Relaxed structures from a DFT study of these cases:
- tricarbonyl(trimethylenemethane)ruthenium adsorbed on a full inhibitor layer of butylphosphonic acid (bound by BuPO3H2 → PC4H10O3* + ½ H2; 5.4 per nm²) on bare Cu(111)
- the reaction Ru(tmm)(CO)3 → Ru(tmm)(CO)2* + CO* (Ru(tmm)(CO)3 = tricarbonyl(trimethylenemethane)ruthenium) at a full inhibitor layer of butylphosphonic acid (bound by BuPO3H2 → PC4H10O3* + ½ H2; 5.4 per nm²) on bare Cu(111)
- the reaction Ru(tmm)(CO)3 → Ru(CO)3* + tmm* (Ru(tmm)(CO)3 = tricarbonyl(trimethylenemethane)ruthenium) at a full inhibitor layer of butylphosphonic acid (bound by BuPO3H2 → PC4H10O3* + ½ H2; 5.4 per nm²) on bare Cu(111)
- the reaction [C4H10O3P]* + Ru(tmm)(CO)3 → [C4H10O3P]Ru(tmm)(CO)2* + CO (Ru(tmm)(CO)3 = tricarbonyl(trimethylenemethane)ruthenium) at a full inhibitor layer of butylphosphonic acid (bound by BuPO3H2 → PC4H10O3* + ½ H2; 5.4 per nm²) on bare Cu(111)
- tricarbonyl(trimethylenemethane)ruthenium adsorbed on a full inhibitor layer of butylphosphonic acid (bound by BuPO3H2 → PC4H10O3* + ½ H2; 5.4 per nm²), less one molecule per cell, on bare Cu(111)
- the reaction [C4H10O3P]* + Ru(tmm)(CO)3 → [C4H10O3P]Ru(tmm)(CO)2* + CO (Ru(tmm)(CO)3 = tricarbonyl(trimethylenemethane)ruthenium) at a full inhibitor layer of butylphosphonic acid (bound by BuPO3H2 → PC4H10O3* + ½ H2; 5.4 per nm²), less one molecule per cell, on bare Cu(111)

They can include metastable forms and reference structures, such as a clean host or a free molecule. Learned potentials proposed many of the starting structures, and made any amorphous part.

A slab (C39Cu108H86O27P8Ru), relaxed in r2SCAN+rVV10 with the first 54 atoms held:
269
Lattice="13.0813 0 0 -6.5407 11.3288 0 0 0 32.5" pbc="T T F"
Cu 2.907 0 6
Cu 7.267 0 6
Cu 11.628 0 6
Cu 0.727 1.259 6
Cu 5.087 1.259 6
Cu 9.448 1.259 6
Cu -1.454 2.518 6
Cu 2.907 2.518 6
Cu 7.267 2.518 6
Cu 0.727 3.776 6
Cu 5.087 3.776 6
Cu 9.448 3.776 6
Cu -1.454 5.035 6
Cu 2.907 5.035 6
Cu 7.267 5.035 6
Cu -3.634 6.294 6
Cu 0.727 6.294 6
Cu 5.087 6.294 6
Cu -1.454 7.553 6
Cu 2.907 7.553 6
Cu 7.267 7.553 6
Cu -3.634 8.811 6
Cu 0.727 8.811 6
Cu 5.087 8.811 6
Cu -5.814 10.07 6
Cu -1.453 10.07 6
Cu 2.907 10.07 6
Cu 1.454 0 8.056
Cu 5.814 0 8.056
Cu 10.174 0 8.056
Cu -0.727 1.259 8.056
Cu 3.634 1.259 8.056
Cu 7.994 1.259 8.056
Cu 1.454 2.518 8.056
Cu 5.814 2.518 8.056
Cu 10.174 2.518 8.056
Cu -0.727 3.776 8.056
Cu 3.634 3.776 8.056
Cu 7.994 3.776 8.056
Cu -2.907 5.035 8.056
Cu 1.454 5.035 8.056
Cu 5.814 5.035 8.056
Cu -0.727 6.294 8.056
Cu 3.634 6.294 8.056
Cu 7.994 6.294 8.056
Cu -2.907 7.553 8.056
Cu 1.454 7.553 8.056
Cu 5.814 7.553 8.056
Cu -5.087 8.811 8.056
Cu -0.727 8.811 8.056
Cu 3.634 8.811 8.056
Cu -2.907 10.07 8.056
Cu 1.454 10.07 8.056
Cu 5.814 10.07 8.056
Cu 4.349 0.011 10.134
Cu 2.189 1.239 10.092
Cu 10.877 1.239 10.092
Cu 6.534 1.264 10.146
Cu -0.018 2.498 10.077
Cu 4.364 2.497 10.084
Cu 8.729 2.508 10.142
Cu 2.167 3.76 10.091
Cu 6.553 3.769 10.124
Cu -0.007 5 10.123
Cu 4.353 5.036 10.09
Cu 8.717 5.005 10.09
Cu -2.184 6.253 10.088
Cu 6.525 6.285 10.115
Cu -0.003 7.52 10.072
Cu 8.712 7.563 10.091
Cu -2.209 8.811 10.083
Cu 2.168 8.766 10.08
Cu 4.363 10.037 10.083
Cu -0.011 10.068 10.062
Cu 2.164 11.317 10.071
Cu 6.53 11.287 10.077
Cu 10.901 3.758 10.163
Cu 2.163 6.276 10.158
Cu 4.333 7.523 10.163
Cu 6.519 8.802 10.158
Cu -4.385 10.058 10.173
Cu 0.733 1.197 12.015
Cu -3.607 6.31 12.033
Cu -1.473 7.539 12.027
Cu 0.682 8.79 12.031
Cu 2.888 10.01 12.013
Cu 9.428 1.171 12.14
Cu 11.623 2.448 12.139
Cu 2.9 2.466 12.078
Cu 0.727 3.665 12.127
Cu 5.113 3.772 12.05
Cu 2.888 5.023 12.117
Cu 7.288 5.026 12.135
Cu 7.271 7.574 12.115
Cu -1.454 10.064 12.073
Cu 0.729 11.293 12.112
Cu 5.046 11.262 12.062
Cu 2.908 0.007 12.179
Cu 5.134 1.239 12.228
Cu 7.287 2.533 12.179
Cu 9.503 3.742 12.213
Cu -1.459 5.011 12.216
Cu 0.692 6.239 12.161
Cu 5.092 6.254 12.19
Cu -3.606 8.81 12.211
Cu 5.039 8.772 12.184
Cu 2.826 7.516 12.274
Cu 7.237 10.049 12.266
O 3.659 3.556 13.653
O 8.281 6.118 13.714
O 11.841 0.921 13.795
O -0.323 5.662 13.924
O 0.287 9.335 13.879
O 2.787 0.094 14.132
O 8.832 0.464 14.091
O 7.763 2.748 14.076
O 4.551 8.636 14.099
O 0.683 3.357 14.158
O 5.25 6.2 14.229
O -3.175 8.956 14.227
O 5.17 1.649 14.295
O 10.067 4.442 14.276
O 1.987 7.504 14.297
O 6.846 10.323 14.323
P 4.453 2.895 14.803
P 9.226 5.601 14.82
P 12.634 0.196 14.892
P 8.452 1.7 14.928
P 0.366 4.674 14.873
H 5.404 4.869 14.902
H 1.875 6.216 14.938
H -3.019 7.658 14.879
P 1.17 8.649 14.914
H 5.038 0.272 14.968
H 0.644 2.066 14.974
H 9.976 3.179 15.05
P 5.179 7.552 14.952
H 6.795 8.934 14.962
P -3.184 10.302 14.972
H 2.283 10.499 14.954
O -2.909 6.738 15.32
O 5.461 3.955 15.354
O 1.691 5.315 15.41
O 6.632 8.015 15.364
O -1.72 10.708 15.394
O 0.518 1.242 15.552
O 9.742 2.331 15.569
O 2.136 9.705 15.561
H 2.65 1.812 15.875
H -0.525 7.339 15.9
H 4.32 10.322 15.881
H 6.796 0.418 16.026
H -1.363 3.58 16.016
H 7.596 4.341 15.97
C 3.391 2.546 16.193
H 3.362 6.81 16.214
C 7.46 1.221 16.347
C -0.63 4.326 16.324
C 8.254 5.164 16.255
C 0.144 8.118 16.278
C 5.027 11.065 16.252
H 2.868 3.49 16.379
H 7.619 6.043 16.41
H -4.916 9.486 16.369
H 11.002 0.649 16.459
C 4.287 7.314 16.489
H -0.486 8.995 16.466
C -4.026 10.088 16.545
H 6.83 2.089 16.562
H -1.186 5.238 16.56
H -4.368 11.083 16.845
H 4.002 8.302 16.861
H 5.426 5.59 17.146
H 4.582 1.108 17.289
H 0.72 2.933 17.277
H -2.84 8.463 17.35
H 9.69 3.988 17.361
H 1.435 6.785 17.385
H 6.178 9.599 17.357
H 2.323 11.272 17.376
C 4.118 2.084 17.458
C 0.13 3.811 17.548
C 9.032 4.843 17.53
C 5.724 10.58 17.525
C 8.215 0.791 17.604
C 4.997 6.502 17.572
C 0.856 7.694 17.559
H 4.93 2.781 17.696
C -3.19 9.455 17.657
H 9.671 5.692 17.803
H -2.295 10.061 17.837
H 6.539 11.262 17.79
H 0.833 4.572 17.903
H 1.57 8.471 17.859
H 8.861 1.605 17.95
H 5.833 7.078 17.988
H 3.193 5.551 18.215
H -1.572 2.722 18.264
H 0.019 10.955 18.318
H 2.313 1.368 18.373
H 7.387 3.741 18.363
H -0.884 6.726 18.367
H 3.876 9.903 18.397
C 3.167 2 18.647
C 7.24 0.395 18.709
C -0.837 3.432 18.665
C 8.086 4.524 18.684
C 4.019 6.11 18.675
C -0.135 7.459 18.691
C 4.75 10.493 18.695
H 2.75 2.994 18.842
H -4.865 8.7 18.779
H 10.91 0.167 18.92
H 7.47 5.404 18.899
H -0.685 8.387 18.874
H 6.61 1.256 18.956
H -1.406 4.319 18.964
C -3.989 9.339 18.952
H 3.57 7.012 19.107
H -4.385 10.328 19.213
H 5.085 4.353 19.363
H 0.349 1.889 19.622
H 4.239 0.461 19.736
H 5.664 8.843 19.748
H 9.394 3.168 19.76
C 4.649 5.268 19.772
H 1.066 6.054 19.83
H 1.955 10.301 19.764
C 3.823 1.457 19.908
C -0.155 2.822 19.882
C 8.808 4.072 19.945
H -2.844 7.768 19.919
C 5.372 9.879 19.94
C 0.526 6.994 19.98
C 1.382 11.209 19.968
C -3.169 8.794 20.112
H 4.64 2.103 20.24
H 6.268 10.427 20.246
H 0.597 3.499 20.296
H 9.503 4.84 20.3
H 5.447 5.812 20.282
H 1.247 7.731 20.339
H -2.271 9.397 20.273
H 8.615 0.624 20.373
H 3.912 4.978 20.525
H 3.106 1.384 20.729
H -0.877 2.603 20.672
H 0.653 10.974 20.747
H 8.104 3.851 20.752
H -0.209 6.834 20.772
H 4.671 9.877 20.777
H -3.738 8.795 21.042
H 7.02 7.802 21.138
H 7.895 6.222 21.477
C 7.381 7.091 21.87
O 3.422 7.625 22.01
C 4.34 7.234 22.571
O 5.639 3.666 22.768
H 6.533 9.363 22.966
C 5.713 4.771 23.056
C 7.731 7.568 23.172
Ru 5.905 6.626 23.485
C 6.907 8.626 23.666
H 8.584 5.668 23.777
C 8.057 6.55 24.121
H 7.04 8.961 24.688
C 5.135 6.562 25.237
H 8.217 6.83 25.154
O 4.701 6.537 26.295

A slab (C39Cu108H86O27P8Ru), relaxed in r2SCAN+rVV10 with the first 54 atoms held:
269
Lattice="13.0813 0 0 -6.5407 11.3288 0 0 0 32.5" pbc="T T F"
Cu 2.907 0 6
Cu 7.267 0 6
Cu 11.628 0 6
Cu 0.727 1.259 6
Cu 5.087 1.259 6
Cu 9.448 1.259 6
Cu -1.454 2.518 6
Cu 2.907 2.518 6
Cu 7.267 2.518 6
Cu 0.727 3.776 6
Cu 5.087 3.776 6
Cu 9.448 3.776 6
Cu -1.454 5.035 6
Cu 2.907 5.035 6
Cu 7.267 5.035 6
Cu -3.634 6.294 6
Cu 0.727 6.294 6
Cu 5.087 6.294 6
Cu -1.454 7.553 6
Cu 2.907 7.553 6
Cu 7.267 7.553 6
Cu -3.634 8.811 6
Cu 0.727 8.811 6
Cu 5.087 8.811 6
Cu -5.814 10.07 6
Cu -1.453 10.07 6
Cu 2.907 10.07 6
Cu 1.454 0 8.056
Cu 5.814 0 8.056
Cu 10.174 0 8.056
Cu -0.727 1.259 8.056
Cu 3.634 1.259 8.056
Cu 7.994 1.259 8.056
Cu 1.454 2.518 8.056
Cu 5.814 2.518 8.056
Cu 10.174 2.518 8.056
Cu -0.727 3.776 8.056
Cu 3.634 3.776 8.056
Cu 7.994 3.776 8.056
Cu -2.907 5.035 8.056
Cu 1.454 5.035 8.056
Cu 5.814 5.035 8.056
Cu -0.727 6.294 8.056
Cu 3.634 6.294 8.056
Cu 7.994 6.294 8.056
Cu -2.907 7.553 8.056
Cu 1.454 7.553 8.056
Cu 5.814 7.553 8.056
Cu -5.087 8.811 8.056
Cu -0.727 8.811 8.056
Cu 3.634 8.811 8.056
Cu -2.907 10.07 8.056
Cu 1.454 10.07 8.056
Cu 5.814 10.07 8.056
Cu 4.349 0.007 10.142
Cu 2.19 1.236 10.089
Cu 10.878 1.241 10.087
Cu -0.019 2.498 10.075
Cu 4.364 2.495 10.083
Cu 8.726 2.513 10.138
Cu 2.166 3.759 10.09
Cu 6.549 3.771 10.121
Cu -0.003 5.002 10.122
Cu 4.35 5.033 10.089
Cu 8.717 5.008 10.089
Cu -2.182 6.258 10.09
Cu 6.525 6.286 10.112
Cu -0.003 7.521 10.073
Cu 8.713 7.564 10.091
Cu -2.205 8.814 10.09
Cu 2.169 8.766 10.084
Cu 4.362 10.038 10.082
Cu -0.007 10.074 10.072
Cu 2.163 11.318 10.072
Cu 6.529 11.285 10.076
Cu 6.533 1.262 10.151
Cu 10.902 3.761 10.159
Cu 2.165 6.276 10.164
Cu 4.332 7.522 10.159
Cu 6.518 8.801 10.159
Cu -4.387 10.056 10.174
Cu 0.73 1.193 12.01
Cu -3.604 6.31 12.033
Cu -1.467 7.54 12.036
Cu 0.696 8.799 12.031
Cu 2.889 10.013 12.015
Cu 9.429 1.19 12.124
Cu 11.624 2.446 12.136
Cu 2.894 2.457 12.073
Cu 0.724 3.658 12.125
Cu 5.103 3.764 12.05
Cu 2.884 5.016 12.121
Cu 7.283 5.026 12.129
Cu 7.269 7.573 12.115
Cu -1.445 10.07 12.089
Cu 0.741 11.308 12.137
Cu 5.042 11.268 12.059
Cu 5.127 1.239 12.233
Cu 7.282 2.546 12.17
Cu 9.507 3.747 12.213
Cu -1.455 5.013 12.203
Cu 0.698 6.235 12.168
Cu 5.088 6.243 12.179
Cu -3.607 8.807 12.211
Cu 5.037 8.767 12.179
Cu -3.639 11.326 12.183
Cu 2.828 7.514 12.285
Cu 7.224 10.048 12.27
O 3.606 3.547 13.659
O 8.251 6.104 13.701
O 11.731 0.879 13.82
O -0.38 5.607 13.923
O 0.123 9.165 13.876
O 8.636 0.423 14.047
O 2.715 0.051 14.134
O 7.647 2.74 14.09
O 4.479 8.57 14.077
O 0.629 3.303 14.154
O 5.233 6.152 14.214
O -3.237 8.915 14.234
O 5.092 1.624 14.302
O 9.992 4.383 14.273
O 1.915 7.432 14.315
O 6.763 10.292 14.322
P 4.377 2.869 14.814
P 9.176 5.563 14.811
P 12.539 0.153 14.904
P 8.321 1.664 14.914
P 0.296 4.612 14.876
H 5.355 4.825 14.914
P 5.127 7.501 14.938
H -3.056 7.61 14.879
P 1.058 8.557 14.915
H 2.113 10.456 14.904
H 4.96 0.245 14.971
H 0.566 2.012 14.983
H 9.888 3.099 15.026
H 1.8 6.154 14.958
H 6.718 8.917 14.955
P -3.25 10.262 14.976
O -2.936 6.684 15.304
O 5.377 3.924 15.392
O 1.607 5.257 15.438
O 6.566 7.993 15.357
O -1.787 10.677 15.393
O 9.648 2.243 15.527
O 1.997 9.663 15.518
O 0.421 1.198 15.569
H 2.571 1.768 15.864
H 4.223 10.268 15.876
H -1.431 3.487 15.998
H 7.514 4.343 15.956
H -0.591 7.237 15.961
H 6.674 0.401 16.051
C 3.304 2.506 16.192
C 8.193 5.148 16.243
H 3.323 6.704 16.18
C -0.716 4.248 16.313
C 0.07 8.034 16.31
C 4.935 11.002 16.26
C 7.356 1.195 16.355
H 2.774 3.445 16.379
H 7.583 6.043 16.406
H -4.989 9.453 16.363
H 10.912 0.585 16.479
H -1.292 5.151 16.539
C 4.224 7.245 16.465
H -0.571 8.905 16.491
C -4.095 10.047 16.546
H 6.743 2.073 16.583
H 3.898 8.225 16.823
H -4.431 11.042 16.853
H 5.398 5.559 17.156
H 4.494 1.069 17.291
H 0.652 2.89 17.29
H 9.6 3.926 17.338
H -2.913 8.411 17.336
H 6.093 9.525 17.342
H 1.412 6.753 17.415
H 2.215 11.223 17.36
C 4.025 2.043 17.46
C 0.038 3.755 17.549
C 8.966 4.798 17.514
C 5.628 10.498 17.527
C 8.128 0.755 17.598
C 4.945 6.466 17.565
C 0.812 7.649 17.586
H 4.833 2.743 17.705
C -3.266 9.398 17.655
H 9.63 5.627 17.789
H -2.372 10.002 17.849
H 6.435 11.182 17.812
H 8.797 1.556 17.93
H 0.718 4.534 17.911
H 1.507 8.449 17.866
H 5.762 7.068 17.981
H 11.434 2.628 18.248
H 3.153 5.489 18.202
H -0.075 10.951 18.346
H 2.218 1.319 18.365
H 7.303 3.727 18.353
H -0.895 6.647 18.425
H 3.778 9.787 18.367
C 3.07 1.951 18.644
C 7.164 0.382 18.72
C -0.935 3.358 18.655
C 8.016 4.499 18.67
C 3.964 6.066 18.663
C -0.159 7.401 18.734
C 4.646 10.375 18.688
H 2.65 2.943 18.843
H -4.947 8.623 18.752
H 10.797 0.04 18.935
H -1.529 4.233 18.94
H 7.415 5.391 18.881
H -0.728 8.317 18.917
C -4.075 9.262 18.941
H 6.552 1.255 18.971
H 3.496 6.965 19.083
H -4.474 10.246 19.215
H 5.051 4.333 19.381
H 0.276 1.851 19.638
H 4.14 0.408 19.729
H 5.587 8.713 19.7
H 9.305 3.13 19.752
C 4.599 5.247 19.774
H 1.875 10.278 19.766
C 3.725 1.404 19.903
C -0.256 2.773 19.885
C 8.73 4.042 19.934
H 1.082 6.026 19.867
H -2.922 7.683 19.885
C 5.262 9.734 19.922
C 0.53 6.959 20.016
C 1.316 11.194 19.973
C -3.261 8.7 20.098
H 4.543 2.048 20.237
H 0.474 3.472 20.305
H 9.432 4.802 20.289
H 5.385 5.81 20.283
H -2.373 9.31 20.285
H 6.137 10.294 20.265
H 8.564 0.602 20.365
H 1.246 7.71 20.358
H 3.86 4.956 20.525
H 3.009 1.329 20.725
H -0.983 2.542 20.666
H 8.02 3.831 20.738
H 4.547 9.682 20.746
H -0.189 6.796 20.822
H 0.595 10.974 20.763
H -3.842 8.672 21.021
H 6.867 7.833 21.327
H 7.803 6.253 21.394
C 7.29 7.041 21.932
O 3.365 7.409 22.274
O 5.7 3.443 22.501
C 4.304 6.978 22.767
C 5.757 4.512 22.905
C 7.702 7.345 23.268
H 6.448 9.111 23.379
Ru 5.92 6.308 23.539
H 8.631 5.407 23.555
C 6.878 8.295 23.947
C 8.103 6.216 24.046
H 7.059 8.487 24.997
H 8.316 6.355 25.099
C 5.235 5.994 25.299
O 4.849 5.826 26.362

A slab (C39Cu108H86O27P8Ru), relaxed in r2SCAN+rVV10 with the first 54 atoms held:
269
Lattice="13.0813 0 0 -6.5407 11.3288 0 0 0 32.5" pbc="T T F"
Cu 2.907 0 6
Cu 7.267 0 6
Cu 11.628 0 6
Cu 0.727 1.259 6
Cu 5.087 1.259 6
Cu 9.448 1.259 6
Cu -1.454 2.518 6
Cu 2.907 2.518 6
Cu 7.267 2.518 6
Cu 0.727 3.776 6
Cu 5.087 3.776 6
Cu 9.448 3.776 6
Cu -1.454 5.035 6
Cu 2.907 5.035 6
Cu 7.267 5.035 6
Cu -3.634 6.294 6
Cu 0.727 6.294 6
Cu 5.087 6.294 6
Cu -1.454 7.553 6
Cu 2.907 7.553 6
Cu 7.267 7.553 6
Cu -3.634 8.811 6
Cu 0.727 8.811 6
Cu 5.087 8.811 6
Cu -5.814 10.07 6
Cu -1.453 10.07 6
Cu 2.907 10.07 6
Cu 1.454 0 8.056
Cu 5.814 0 8.056
Cu 10.174 0 8.056
Cu -0.727 1.259 8.056
Cu 3.634 1.259 8.056
Cu 7.994 1.259 8.056
Cu 1.454 2.518 8.056
Cu 5.814 2.518 8.056
Cu 10.174 2.518 8.056
Cu -0.727 3.776 8.056
Cu 3.634 3.776 8.056
Cu 7.994 3.776 8.056
Cu -2.907 5.035 8.056
Cu 1.454 5.035 8.056
Cu 5.814 5.035 8.056
Cu -0.727 6.294 8.056
Cu 3.634 6.294 8.056
Cu 7.994 6.294 8.056
Cu -2.907 7.553 8.056
Cu 1.454 7.553 8.056
Cu 5.814 7.553 8.056
Cu -5.087 8.811 8.056
Cu -0.727 8.811 8.056
Cu 3.634 8.811 8.056
Cu -2.907 10.07 8.056
Cu 1.454 10.07 8.056
Cu 5.814 10.07 8.056
Cu 8.693 0.002 10.107
Cu 2.177 1.215 10.085
Cu 10.877 1.245 10.116
Cu -0.012 2.526 10.088
Cu 4.365 2.475 10.072
Cu 6.532 3.718 10.084
Cu 2.152 3.771 10.081
Cu 4.35 5.024 10.056
Cu 8.724 5 10.081
Cu -2.187 6.253 10.076
Cu 2.168 6.307 10.126
Cu 6.526 6.275 10.064
Cu 0.015 7.55 10.102
Cu 8.699 7.532 10.087
Cu 4.35 7.558 10.134
Cu -2.191 8.795 10.072
Cu 2.178 8.799 10.09
Cu 6.544 8.798 10.138
Cu 0.001 10.074 10.11
Cu 4.356 10.064 10.136
Cu -2.175 11.291 10.12
Cu 6.53 11.294 10.089
Cu 6.538 1.219 10.186
Cu 8.686 2.477 10.164
Cu 10.879 3.767 10.151
Cu -0.02 5.027 10.172
Cu -4.361 10.049 10.156
Cu 0.753 1.273 12.026
Cu 2.882 2.505 12.028
Cu 5.039 3.76 12.026
Cu 7.246 4.976 12.014
Cu -1.442 7.491 12.016
Cu 5.044 1.209 12.141
Cu -1.447 2.538 12.107
Cu 2.904 5.031 12.06
Cu 9.411 6.223 12.06
Cu 5.087 6.259 12.09
Cu 7.249 7.459 12.127
Cu -3.642 8.734 12.13
Cu 0.717 8.8 12.096
Cu -1.461 9.95 12.103
Cu 2.903 10.086 12.062
Cu 5.103 11.314 12.139
Cu 9.452 1.217 12.175
Cu 9.397 3.736 12.175
Cu 0.754 3.776 12.211
Cu 0.731 6.311 12.178
Cu 2.958 7.528 12.217
Cu 5.103 8.821 12.172
Cu -5.759 10.025 12.205
Cu -3.639 11.298 12.207
Cu 7.185 2.474 12.26
Cu -1.48 5.012 12.258
O 1.561 9.829 13.597
O -0.419 1.036 13.708
O -3.385 7.21 13.789
O 4.125 0.594 13.892
O 4.651 4.189 13.889
O 8.93 3.615 14.096
O 0.636 6.39 14.13
O 6.692 6.711 14.077
O 5.636 9.004 14.054
O -1.402 9.624 14.113
O 9.571 1.161 14.188
O 1.158 3.91 14.227
O 6.413 2.407 14.253
O -1.851 5.274 14.31
O 3.045 7.905 14.278
O -5.15 10.701 14.255
P 0.548 0.531 14.8
P 2.331 9.166 14.758
P -1.737 10.928 14.843
H 6.331 1.109 14.916
P 9.548 2.508 14.927
H 1.355 2.603 14.858
P 5.574 3.525 14.899
H -1.894 3.86 14.931
H 6.666 5.394 14.935
P -2.599 6.474 14.886
P 6.312 7.951 14.911
H 3.252 11.141 14.866
P 1.19 5.258 14.968
H 2.895 6.523 14.954
H -1.468 8.317 14.954
H -5.248 9.429 15.041
O 1.504 1.674 15.267
O 11.02 2.936 15.312
O 3.349 10.228 15.3
O 6.111 0.239 15.418
O 2.668 5.63 15.372
O 6.52 4.601 15.541
O -1.628 7.516 15.548
O 7.597 8.584 15.56
H 3.912 2.186 15.903
H 8.701 5.283 15.871
H 0.526 8.108 15.86
H -3.469 9.8 15.939
H 4.648 6.667 15.974
H 5.468 10.612 15.971
C 12.676 0.101 16.248
H 7.769 1.744 16.242
C 9.416 6.016 16.247
C 1.274 8.842 16.159
C 4.568 2.977 16.276
C 5.31 7.463 16.316
H 0.763 9.792 16.342
C -2.757 10.556 16.269
H 12.048 0.984 16.409
H 3.921 3.846 16.446
H -0.576 4.534 16.354
H 3.207 0.126 16.506
C 8.689 2.274 16.485
C 0.356 5.064 16.544
H 8.861 6.933 16.463
H 4.68 8.328 16.54
H 8.393 3.263 16.843
H 0.085 6.068 16.881
H 9.831 0.563 17.175
H -1.353 9.208 17.207
H 1.498 3.362 17.253
H -2.518 4.534 17.334
H 6.758 6.216 17.331
H 2.47 7.407 17.254
H -5.521 10.235 17.346
H 5.871 1.684 17.414
C 2.017 8.39 17.419
C -2.969 5.515 17.515
C -2.003 10.036 17.494
C -6.157 11.106 17.515
C 9.44 1.506 17.573
C 5.271 2.582 17.572
C 1.146 4.33 17.628
C 6.046 7.005 17.575
H 2.837 9.084 17.637
H 1.044 0.615 17.769
H -2.149 6.189 17.785
H 10.305 2.088 17.913
H 5.963 3.377 17.874
H 2.039 4.908 17.893
H -1.356 10.821 17.902
H 6.621 7.837 17.997
H 4.473 5.664 18.14
H -3.686 8.852 18.093
H 7.674 0.603 18.379
H 3.536 1.586 18.359
H 8.287 4.795 18.396
H 0.232 7.687 18.383
H 5.275 10.041 18.388
H -0.604 3.529 18.573
C 5.045 6.482 18.599
C 1.089 8.325 18.626
C -2.974 9.545 18.561
C 8.517 1.201 18.749
C 4.267 2.334 18.692
C 9.145 5.412 18.689
C 5.985 10.825 18.683
H 4.319 7.27 18.819
H 0.674 9.323 18.811
H 11.924 0.388 18.881
H 3.697 3.251 18.869
C 0.28 4.109 18.865
H 8.734 6.406 18.903
H -3.57 10.388 18.929
H 8.082 2.137 19.121
H -0.097 5.077 19.218
H -1.716 7.977 19.378
H 3.084 10.843 19.539
H 1.37 2.421 19.68
H 6.393 5.195 19.718
H 2.13 6.783 19.741
C -2.284 8.845 19.719
H 5.465 0.938 19.849
H 10.162 3.823 19.76
H 7.283 9.484 19.79
C 9.203 0.461 19.887
C 9.79 4.835 19.942
C 5.681 6.006 19.896
C 1.768 7.806 19.885
C 4.918 1.875 19.99
C 1.004 3.401 20
C 6.712 10.403 19.952
H 2.629 8.425 20.153
H -1.581 9.512 20.231
H 10.02 1.052 20.31
H 1.866 3.98 20.341
H -2.445 5.444 20.266
H -5.667 11.177 20.276
H 5.63 2.619 20.357
H 6.222 6.819 20.386
H -3.002 8.486 20.46
H 4.928 5.641 20.598
H 8.503 0.239 20.696
H 1.082 7.796 20.732
H 4.171 1.714 20.772
H 9.082 4.787 20.772
H 6.017 10.222 20.774
H 0.345 3.252 20.857
H 8.271 7.376 21.423
H -4.265 9.738 21.858
O -0.906 6.813 21.974
C 8.074 7.242 22.479
C -1.77 7.161 22.663
H 7.53 6.345 22.751
C -4.251 9.523 22.926
O 6.635 0.222 22.957
C -0.792 10.836 22.954
Cu -2.131 9.679 23.142
C 7.989 8.393 23.323
H -4.391 10.415 23.54
Ru -3.231 7.602 23.747
C 7.861 8.163 24.717
C -2.977 6.061 24.79
H 7.307 7.3 25.06
O -2.84 5.112 25.429
H -5.14 8.995 25.405
